Relaxed structures from a DFT study of these cases:
- tetrakis(dimethylamido)hafnium adsorbed on a full inhibitor layer of trichloro(propyl)silane (bound by Si(nPr)Cl3 + H* → SiC3H7Cl2* + HCl; 2.6 per nm²) on amorphous Si3N4 with 4.3 NH2 and 4.3 NH per nm²
- the reaction N-H* + Hf(NMe2)4 → N-Hf(NMe2)3* + HNMe2 (Hf(NMe2)4 = tetrakis(dimethylamido)hafnium) at a full inhibitor layer of trichloro(propyl)silane (bound by Si(nPr)Cl3 + H* → SiC3H7Cl2* + HCl; 2.6 per nm²) on amorphous Si3N4 with 4.3 NH2 and 4.3 NH per nm²
- the reaction N-[C3H7Cl2Si]* + Hf(NMe2)4 → N-Hf(NMe2)3* + [C3H7Cl2Si]NMe2 (Hf(NMe2)4 = tetrakis(dimethylamido)hafnium) at a full inhibitor layer of trichloro(propyl)silane (bound by Si(nPr)Cl3 + H* → SiC3H7Cl2* + HCl; 2.6 per nm²) on amorphous Si3N4 with 4.3 NH2 and 4.3 NH per nm²
- tetrakis(dimethylamido)hafnium adsorbed on a full inhibitor layer of trichloro(propyl)silane (bound by Si(nPr)Cl3 + H* → SiC3H7Cl2* + HCl; 2.6 per nm²), less one molecule per cell, on amorphous Si3N4 with 4.3 NH2 and 4.3 NH per nm²
- the reaction N-H* + Hf(NMe2)4 → N-Hf(NMe2)3* + HNMe2 (Hf(NMe2)4 = tetrakis(dimethylamido)hafnium) at a full inhibitor layer of trichloro(propyl)silane (bound by Si(nPr)Cl3 + H* → SiC3H7Cl2* + HCl; 2.6 per nm²), less one molecule per cell, on amorphous Si3N4 with 4.3 NH2 and 4.3 NH per nm²
- the reaction N-[C3H7Cl2Si]* + Hf(NMe2)4 → N-Hf(NMe2)3* + [C3H7Cl2Si]NMe2 (Hf(NMe2)4 = tetrakis(dimethylamido)hafnium) at a full inhibitor layer of trichloro(propyl)silane (bound by Si(nPr)Cl3 + H* → SiC3H7Cl2* + HCl; 2.6 per nm²), less one molecule per cell, on amorphous Si3N4 with 4.3 NH2 and 4.3 NH per nm²

They can include metastable forms and reference structures, such as a clean host or a free molecule. Learned potentials proposed many of the starting structures, and made any amorphous part.

A slab (C14Cl4H64HfN50Si33), relaxed in r2SCAN+rVV10 with the first 39 atoms held:
166
Lattice="10.7284 0 0 0.5929 10.8538 0 0 0 30" pbc="T T F"
H 2.188 4.547 6
H 5.754 2.33 6.18
H 10.494 4.261 6.169
H 3.997 7.335 6.398
H 6.981 8.052 6.418
H 3.483 2.948 6.589
H 6.258 10.457 6.727
H 5.228 4.859 6.786
Si 1.007 4.577 6.898
H 1.956 8.568 7.009
H 10.335 1.802 7.178
N 3.734 6.919 7.282
Si 5.192 1.868 7.478
N 3.711 2.662 7.536
N 8.811 6.255 7.483
H 2.967 10.382 7.474
N 5.474 0.144 7.553
H 8.732 0.884 7.606
H 11.187 8.916 7.608
N 0.959 6.191 7.706
Si 7.428 7.49 7.714
N 8.138 0.096 7.828
Si 4.791 5.75 7.882
Si 2.231 7.385 7.867
N 10.335 8.554 8.019
N 1.193 3.546 8.275
Si 10.277 6.88 8.401
N 3.258 10.443 8.433
Si 10.619 2.415 8.501
N 6.178 6.616 8.522
Si 6.697 0.455 8.707
N 6.376 2.136 8.839
Si 2.889 3.427 8.774
Si 9.291 9.658 8.783
Si 8.696 4.95 8.914
N 7.897 8.588 8.904
N 9.094 3.269 8.985
N 3.942 4.813 9.137
N 2.371 7.853 9.543
Si 2.265 0.794 9.617
N 0.543 1.142 9.56
Si 3.488 9.259 9.629
Si 7.495 3.03 9.839
N 9.8 5.961 9.787
N 7.273 4.741 9.889
N 3.083 2.261 9.994
N 4.98 8.622 10.002
Si 6.639 8.916 10.042
Si 6.427 6.201 10.219
N 7.098 10.532 10.343
N 9.637 10.531 10.314
Si 3.922 5.095 10.825
N 3.429 10.557 10.809
Si 10.522 0.271 10.887
Si 1.966 7.059 11.093
N 7.041 7.591 11.102
N 2.295 5.341 11.268
N 5.013 6.284 11.25
Si 10.032 5.736 11.448
N 7.777 2.46 11.461
Si 8.416 10.348 11.511
Si 3.652 2.449 11.62
N 4.638 3.793 11.613
Si 4.701 7.943 11.621
N 0.97 9.667 11.556
N 11.11 7.052 11.746
N 10.527 4.108 11.825
N 3.028 7.989 12.135
N 4.739 1.268 12.227
N 10.477 1.342 12.274
Si 9.436 2.767 12.28
Si 4.378 10.705 12.269
Si 1.464 4.261 12.399
Si 10.629 8.578 12.365
N 8.963 8.873 12.365
Si 6.437 1.766 12.541
H 5.028 4.043 12.516
N 8.709 6.016 12.499
N 2.223 2.694 12.573
Si 7.922 7.515 12.551
N 5.253 9.275 12.597
Si 2.145 9.372 12.791
N 7.362 0.381 12.9
Si 1.269 1.405 13.231
H 8.667 5.397 13.3
N 2.921 10.823 13.303
H 5.77 9.122 13.457
N 0.862 8.776 13.842
H 7.922 10.709 13.761
N 6.263 2.871 13.864
N 9.024 3.204 13.912
H 7.106 3.46 13.913
N 1.587 4.984 13.952
N 7.071 7.674 14.048
H 1.291 5.945 14.064
H 6.487 6.904 14.349
H 9.84 3.576 14.389
H 8.678 2.449 14.496
H 1.287 4.425 14.74
N 0.823 1.87 14.826
H 7.649 7.966 14.827
H 3.727 4.342 15.048
H 10.764 1.383 15.237
Si 5.546 2.77 15.403
H 1.597 1.846 15.482
Si 0.513 8.804 15.471
Cl 4.475 1.022 15.62
H 5.143 5.106 15.743
C 4.49 4.224 15.829
Cl 9.784 10.245 15.916
Cl 10.295 7.035 16.017
H 2.743 8.359 16.245
H 2.396 10.076 16.239
C 1.988 9.101 16.541
Cl 7.059 2.668 16.821
H 2.293 5.655 16.771
H 7.348 6.825 16.808
H 9.956 4.374 16.887
H 9.978 2.603 16.955
C 3.842 4.197 17.216
H 3.17 3.334 17.283
H 0.644 3.525 17.538
C 10.27 3.519 17.489
C 3.068 5.474 17.52
H 3.739 6.338 17.52
H 6.608 5.462 17.666
C 6.974 6.487 17.788
H 4.61 4.041 17.981
H 6.11 7.123 18.045
H 8.842 8.377 18.149
C 1.759 9.053 18.052
H 1.395 8.06 18.333
H 0.967 9.758 18.326
H 2.585 5.428 18.499
H 3.83 8.681 18.584
H 3.384 10.385 18.59
N 9.674 3.571 18.797
N 8.005 6.546 18.801
C 3.027 9.381 18.831
H 9.665 1.474 19.13
C 8.436 7.904 19.054
H 7.6 8.534 19.4
C 10.023 2.408 19.591
H 0.384 2.317 19.728
H 5.425 2.394 19.721
Hf 8.454 4.839 19.816
H 9.211 7.918 19.823
H 2.858 9.331 19.908
H 7.119 1.958 19.959
H 4.688 4.688 20.251
C 6.309 2.577 20.352
N 6.682 3.974 20.353
H 9.581 2.469 20.595
H 0.641 5.148 20.604
C 5.608 4.814 20.844
H 5.885 5.872 20.791
H 6.067 2.219 21.364
N 9.478 5.444 21.466
C 10.924 5.49 21.542
H 0.559 6.511 21.733
H 5.35 4.587 21.89
H 0.583 4.852 22.352
H 7.773 5.825 22.633
C 8.863 5.858 22.709
H 9.148 6.886 22.979
H 9.155 5.209 23.548

A slab (C6Cl4H40N46Si33), relaxed in r2SCAN+rVV10 with the first 39 atoms held:
129
Lattice="10.7284 0 0 0.5929 10.8538 0 0 0 27.5" pbc="T T F"
H 2.188 4.547 6
H 5.754 2.33 6.18
H 10.494 4.261 6.169
H 3.997 7.335 6.398
H 6.981 8.052 6.417
H 3.483 2.948 6.589
H 6.258 10.457 6.727
H 5.228 4.859 6.786
Si 1.007 4.577 6.898
H 1.956 8.568 7.009
H 10.335 1.802 7.178
N 3.734 6.919 7.282
Si 5.192 1.868 7.478
N 3.711 2.662 7.536
N 8.811 6.255 7.483
H 2.967 10.382 7.474
N 5.474 0.144 7.553
H 8.732 0.884 7.605
H 11.187 8.916 7.608
N 0.959 6.191 7.706
Si 7.428 7.49 7.714
N 8.138 0.096 7.828
Si 4.791 5.75 7.882
Si 2.231 7.385 7.867
N 10.335 8.554 8.019
N 1.193 3.546 8.275
Si 10.277 6.88 8.401
N 3.258 10.443 8.433
Si 10.619 2.415 8.501
N 6.178 6.616 8.522
Si 6.697 0.455 8.707
N 6.376 2.136 8.839
Si 2.889 3.427 8.774
Si 9.291 9.658 8.783
Si 8.696 4.95 8.914
N 7.897 8.588 8.904
N 9.094 3.269 8.985
N 3.942 4.813 9.137
N 2.371 7.853 9.543
Si 2.265 0.795 9.618
N 0.542 1.141 9.562
Si 3.487 9.259 9.629
Si 7.496 3.029 9.838
N 9.799 5.962 9.786
N 7.273 4.741 9.89
N 3.082 2.261 9.995
N 4.98 8.623 10.003
Si 6.639 8.917 10.041
Si 6.426 6.201 10.219
N 7.098 10.532 10.344
N 9.638 10.528 10.315
Si 3.922 5.095 10.824
N 3.429 10.557 10.81
Si 10.523 0.269 10.889
Si 1.966 7.059 11.092
N 7.039 7.592 11.104
N 2.294 5.341 11.264
N 5.013 6.283 11.251
Si 10.034 5.736 11.446
N 7.781 2.457 11.458
Si 8.417 10.344 11.512
Si 3.651 2.448 11.621
N 4.637 3.793 11.612
Si 4.702 7.944 11.621
N 0.968 9.666 11.563
N 11.11 7.051 11.744
N 10.527 4.106 11.815
N 3.028 7.989 12.135
N 4.739 1.268 12.231
N 10.476 1.342 12.276
Si 9.438 2.767 12.275
Si 4.377 10.705 12.272
Si 1.463 4.26 12.393
Si 10.629 8.574 12.37
N 8.963 8.869 12.368
Si 6.439 1.765 12.539
H 5.038 4.04 12.51
N 8.714 6.017 12.501
N 2.221 2.693 12.572
Si 7.921 7.512 12.552
N 5.251 9.275 12.599
Si 2.145 9.369 12.796
N 7.362 0.378 12.899
Si 1.265 1.407 13.236
H 8.658 5.386 13.292
N 2.919 10.823 13.308
H 5.782 9.128 13.452
N 0.863 8.765 13.847
H 7.927 10.709 13.762
N 6.281 2.882 13.85
N 9.032 3.213 13.905
H 7.129 3.465 13.886
N 1.58 4.981 13.947
N 7.061 7.661 14.048
H 1.26 5.932 14.07
H 6.433 6.909 14.305
H 9.845 3.6 14.373
H 8.69 2.464 14.498
H 1.317 4.407 14.737
N 0.824 1.873 14.836
H 7.65 7.877 14.844
H 3.851 4.488 14.933
H 10.76 1.396 15.249
Si 5.565 2.83 15.391
H 1.603 1.829 15.483
Si 0.531 8.831 15.481
Cl 4.46 1.108 15.634
C 4.541 4.319 15.77
H 5.247 5.163 15.766
Cl 9.778 10.249 15.903
Cl 10.354 7.062 16.102
H 2.396 10.176 16.132
H 2.795 8.477 16.22
C 2.025 9.209 16.499
H 2.458 5.949 16.561
Cl 7.078 2.736 16.81
H 2.999 3.522 17.042
C 3.765 4.303 17.089
C 3.111 5.648 17.383
H 3.869 6.426 17.51
H 4.43 4.028 17.913
C 1.849 9.24 18.017
H 2.511 5.612 18.294
H 1.046 9.938 18.278
H 1.523 8.256 18.366
H 3.457 10.64 18.413
H 3.943 8.95 18.501
C 3.133 9.646 18.73
H 3.001 9.663 19.812
